Relaxed structures: P63mc InN(0001)A on P-3m1 MgCl2(0001)

4 cells of InN(0001)A on 4 of MgCl2(0001), with [2-1-10] along [11-20]; the film is strained by +2.1% and +2.1% in the plane and −1.7% along its normal. The learned potential PET-MAD placed the film on the substrate, for up to three pairs of terminations. DFT then relaxed up to 6 Å on each side of the interface, with the rest of the substrate held and the rest of the film rigid, and the same atoms of each slab alone.

The interface (32 Cl, 32 In, 16 Mg and 32 N atoms), relaxed in r2SCAN+rVV10:
112
Lattice="7.2295 0 0 -3.6148 6.261 0 0 0 56" pbc="T T F"
Cl 1.804 1.04 6.619
Cl 5.419 1.04 6.619
Cl -0.004 4.17 6.619
Cl 3.611 4.17 6.619
Mg 1.801 3.126 7.998
Mg 5.416 3.126 7.998
Mg -0.007 6.256 7.998
Mg 3.608 6.256 7.998
Cl -0.005 2.082 9.362
Cl 3.61 2.082 9.362
Cl -1.812 5.213 9.362
Cl 1.802 5.213 9.362
Cl 1.807 1.044 12.456
Cl 5.422 1.044 12.456
Cl 0 4.174 12.456
Cl 3.615 4.174 12.456
Mg 0 0 13.822
Mg 3.615 0 13.822
Mg -1.807 3.13 13.822
Mg 1.807 3.13 13.822
Cl 0 2.087 15.188
Cl 3.615 2.087 15.188
Cl -1.807 5.218 15.188
Cl 1.807 5.218 15.188
Cl 1.807 1.044 18.3
Cl 5.422 1.044 18.3
Cl 0 4.174 18.3
Cl 3.615 4.174 18.3
Mg 0 0 19.666
Mg 3.615 0 19.666
Mg -1.807 3.13 19.666
Mg 1.807 3.13 19.666
Cl 0 2.087 21.032
Cl 3.615 2.087 21.032
Cl -1.807 5.218 21.032
Cl 1.807 5.218 21.032
Cl 0.061 4.173 23.933
Cl 1.832 0.977 24.062
Cl 5.277 1.163 24.065
Cl 3.715 4.24 24.062
Mg 7.072 0.128 25.198
Mg 1.839 3.149 25.256
Mg -1.715 3.333 25.549
Mg -0.095 6.136 25.548
Cl 0.046 2.143 26.681
Cl 1.816 5.205 26.681
Cl 3.588 2.14 26.776
N -1.091 4.843 26.876
Cl -2.564 5.694 27.252
In -0.524 4.521 29.13
In 1.288 1.391 29.608
In 4.875 1.404 29.591
In 3.093 4.518 29.607
N 3.087 0.295 29.902
N 1.241 3.502 29.858
N 4.941 3.508 29.903
N 6.688 0.358 29.961
In 1.25 3.498 32.148
In 3.085 0.317 32.162
In 6.694 0.355 32.222
In 4.922 3.499 32.162
N 1.287 1.402 32.704
N 4.878 1.403 32.711
N 3.083 4.514 32.704
N -0.525 4.522 32.762
In 1.276 1.396 34.939
In 4.891 1.396 34.939
In -0.531 4.526 34.939
In 3.083 4.526 34.939
N 3.083 0.352 35.578
N 6.698 0.352 35.578
N 1.276 3.483 35.578
N 4.891 3.483 35.578
In 3.084 0.353 37.753
In 6.699 0.353 37.753
In 1.276 3.483 37.753
In 4.891 3.483 37.753
N 1.276 1.396 38.392
N 4.891 1.396 38.392
N -0.531 4.527 38.392
N 3.084 4.527 38.392
In 1.276 1.396 40.567
In 4.891 1.396 40.567
In -0.531 4.526 40.567
In 3.083 4.526 40.567
N 3.083 0.352 41.205
N 6.698 0.352 41.205
N 1.276 3.483 41.205
N 4.891 3.483 41.205
In 3.084 0.353 43.38
In 6.699 0.353 43.38
In 1.276 3.483 43.38
In 4.891 3.483 43.38
N 1.276 1.396 44.019
N 4.891 1.396 44.019
N -0.531 4.527 44.019
N 3.084 4.527 44.019
In 1.253 1.381 46.193
In 4.913 1.381 46.194
In -0.532 4.524 46.169
In 3.083 4.551 46.191
N 3.083 0.33 46.816
N 6.699 0.351 46.784
N 1.259 3.493 46.816
N 4.907 3.493 46.817
In 6.7 0.349 49.005
In 3.082 0.592 48.968
In 1.495 3.357 48.967
In 4.674 3.352 48.969
N 1.245 1.376 49.503
N 4.921 1.37 49.499
N 3.085 4.561 49.512

The strained slab of P63mc InN(0001)A alone (32 In and 32 N atoms), relaxed in r2SCAN+rVV10:
64
Lattice="7.2295 0 0 -3.6148 6.261 0 0 0 34.56" pbc="T T F"
N 3.09 2.44 6.517
In 1.452 1.495 7.657
In 4.727 1.494 7.657
In 3.09 4.331 7.657
N 6.704 0.353 8.102
In -0.525 4.527 8.284
N 3.089 0.323 8.549
N 1.257 3.499 8.549
N 4.923 3.498 8.549
In 6.704 0.352 10.411
In 3.089 0.381 10.703
In 1.306 3.469 10.702
In 4.872 3.468 10.703
N 1.242 1.373 11.248
N 4.937 1.372 11.248
N 3.089 4.572 11.248
N -0.526 4.526 11.265
In 1.282 1.395 13.43
In 4.896 1.395 13.43
In -0.526 4.525 13.43
In 3.089 4.525 13.43
N 3.089 0.351 14.069
N 6.704 0.351 14.069
N 1.282 3.482 14.069
N 4.896 3.482 14.069
In 3.089 0.352 16.244
In 6.704 0.352 16.244
In 1.282 3.482 16.244
In 4.897 3.482 16.244
N 1.282 1.395 16.883
N 4.897 1.395 16.883
N -0.525 4.526 16.883
N 3.089 4.526 16.883
In 1.282 1.395 19.058
In 4.896 1.395 19.058
In -0.526 4.525 19.058
In 3.089 4.525 19.058
N 3.089 0.351 19.696
N 6.704 0.351 19.696
N 1.282 3.482 19.696
N 4.896 3.482 19.696
In 3.089 0.352 21.871
In 6.704 0.352 21.871
In 1.282 3.482 21.871
In 4.897 3.482 21.871
N 1.282 1.395 22.51
N 4.897 1.395 22.51
N -0.525 4.526 22.51
N 3.089 4.526 22.51
In 1.259 1.381 24.684
In 4.919 1.38 24.685
In -0.526 4.523 24.66
In 3.089 4.551 24.682
N 3.089 0.329 25.306
N 6.704 0.35 25.275
N 1.265 3.492 25.307
N 4.913 3.492 25.308
In 6.705 0.348 27.495
In 3.087 0.591 27.459
In 1.501 3.356 27.458
In 4.679 3.352 27.46
N 1.25 1.375 27.994
N 4.926 1.369 27.991
N 3.091 4.56 28.003

The interface (32 Cl, 32 In, 16 Mg and 32 N atoms), relaxed in r2SCAN+rVV10:
112
Lattice="7.2295 0 0 -3.6148 6.261 0 0 0 60.48" pbc="T T F"
Cl 1.804 1.04 7.543
Cl 5.419 1.04 7.543
Cl -0.004 4.17 7.543
Cl 3.611 4.17 7.543
Mg 1.801 3.126 8.921
Mg 5.416 3.126 8.921
Mg -0.007 6.256 8.921
Mg 3.608 6.256 8.921
Cl -0.005 2.082 10.286
Cl 3.61 2.082 10.286
Cl -1.812 5.213 10.286
Cl 1.802 5.213 10.286
Cl 1.807 1.044 13.379
Cl 5.422 1.044 13.379
Cl 0 4.174 13.379
Cl 3.615 4.174 13.379
Mg 0 0 14.745
Mg 3.615 0 14.745
Mg -1.807 3.13 14.745
Mg 1.807 3.13 14.745
Cl 0 2.087 16.111
Cl 3.615 2.087 16.111
Cl -1.807 5.218 16.111
Cl 1.807 5.218 16.111
Cl 1.807 1.044 19.224
Cl 5.422 1.044 19.224
Cl 0 4.174 19.224
Cl 3.615 4.174 19.224
Mg 0 0 20.59
Mg 3.615 0 20.59
Mg -1.807 3.13 20.59
Mg 1.807 3.13 20.59
Cl 0 2.087 21.956
Cl 3.615 2.087 21.956
Cl -1.807 5.218 21.956
Cl 1.807 5.218 21.956
Cl 1.829 1.049 25
Cl 5.439 1.05 25
Cl 0.019 4.179 25.049
Cl 3.634 4.177 25
Mg 0.02 0.005 26.343
Mg 3.635 0.037 26.397
Mg 1.854 3.12 26.397
Mg 5.415 3.12 26.397
Cl 0.02 2.077 27.739
Cl -1.8 5.23 27.739
Cl 1.84 5.23 27.739
Cl 3.635 2.092 27.774
In 0.028 2.13 30.841
In -1.744 5.194 30.84
In 1.796 5.191 30.841
N -1.776 3.132 31.105
N 1.833 3.129 31.104
N -3.589 6.259 31.109
N 0.027 6.253 31.105
In 3.642 0.048 33.27
In 1.879 3.103 33.269
In 5.406 3.103 33.27
In -3.588 6.259 33.394
N 0.027 2.091 33.912
N -1.775 5.212 33.912
N 1.83 5.212 33.912
N 3.642 2.084 33.968
In 0.027 2.085 36.107
In 3.642 2.085 36.107
In -1.78 5.215 36.107
In 1.835 5.215 36.107
N -1.78 3.128 36.747
N 1.835 3.128 36.747
N -3.588 6.259 36.747
N 0.027 6.259 36.747
In -1.78 3.128 38.921
In 1.834 3.128 38.921
In -3.588 6.258 38.921
In 0.027 6.258 38.921
N 0.027 2.084 39.56
N 3.642 2.084 39.56
N -1.781 5.215 39.56
N 1.834 5.215 39.56
In 0.027 2.085 41.735
In 3.642 2.085 41.735
In -1.78 5.215 41.735
In 1.835 5.215 41.735
N -1.78 3.128 42.374
N 1.835 3.128 42.374
N -3.588 6.259 42.374
N 0.027 6.259 42.374
In -1.78 3.128 44.549
In 1.834 3.128 44.549
In -3.588 6.258 44.549
In 0.027 6.258 44.549
N 0.027 2.084 45.188
N 3.642 2.084 45.188
N -1.781 5.215 45.188
N 1.834 5.215 45.188
In 3.641 2.083 47.346
In 0.027 2.08 47.389
In -1.783 5.215 47.388
In 1.837 5.215 47.389
N 3.642 0.012 47.925
N -1.795 3.119 47.928
N 1.848 3.12 47.927
N -3.588 6.258 47.925
In -1.767 3.134 50.131
In 1.819 3.133 50.13
In 0.026 6.237 50.127
In -3.588 6.255 50.165
N 0.025 2.076 50.485
N -1.785 5.215 50.489
N 1.837 5.213 50.483
N 3.642 2.08 50.775
In 3.642 2.068 52.961

The strained slab of P63mc InN(0001)A alone (32 In and 32 N atoms), relaxed in r2SCAN+rVV10:
64
Lattice="7.2295 0 0 -3.6148 6.261 0 0 0 35.84" pbc="T T F"
In 0.031 2.128 6.844
In -1.741 5.192 6.843
In 1.798 5.19 6.844
N -1.765 3.134 7.13
N 1.828 3.132 7.13
N 0.029 6.242 7.131
N -3.586 6.258 7.122
In 3.644 0.042 9.293
In 1.878 3.103 9.292
In 5.411 3.103 9.293
In -3.586 6.257 9.412
N 0.029 2.087 9.933
N -1.775 5.211 9.933
N 1.833 5.211 9.933
N 3.644 2.082 9.984
In 0.029 2.082 12.127
In 3.644 2.082 12.127
In -1.778 5.212 12.127
In 1.837 5.212 12.127
N -1.778 3.125 12.767
N 1.837 3.125 12.767
N -3.585 6.256 12.767
N 0.029 6.256 12.767
In -1.778 3.125 14.942
In 1.836 3.125 14.942
In -3.586 6.255 14.942
In 0.029 6.255 14.942
N 0.029 2.081 15.58
N 3.644 2.081 15.58
N -1.778 5.212 15.58
N 1.836 5.212 15.58
In 0.029 2.082 17.755
In 3.644 2.082 17.755
In -1.778 5.212 17.755
In 1.837 5.212 17.755
N -1.778 3.125 18.394
N 1.837 3.125 18.394
N -3.585 6.256 18.394
N 0.029 6.256 18.394
In -1.778 3.125 20.569
In 1.836 3.125 20.569
In -3.586 6.255 20.569
In 0.029 6.255 20.569
N 0.029 2.081 21.208
N 3.644 2.081 21.208
N -1.778 5.212 21.208
N 1.836 5.212 21.208
In 0.029 2.077 23.409
In 3.643 2.08 23.366
In -1.781 5.212 23.408
In 1.839 5.212 23.409
N 3.644 0.009 23.945
N -1.792 3.116 23.948
N 1.85 3.117 23.947
N -3.586 6.255 23.945
In 1.821 3.13 26.15
In 0.028 6.234 26.147
In -1.764 3.131 26.151
In -3.586 6.252 26.185
N 0.028 2.073 26.505
N -1.783 5.212 26.509
N 1.839 5.21 26.503
N 3.644 2.077 26.795
In 3.644 2.065 28.981
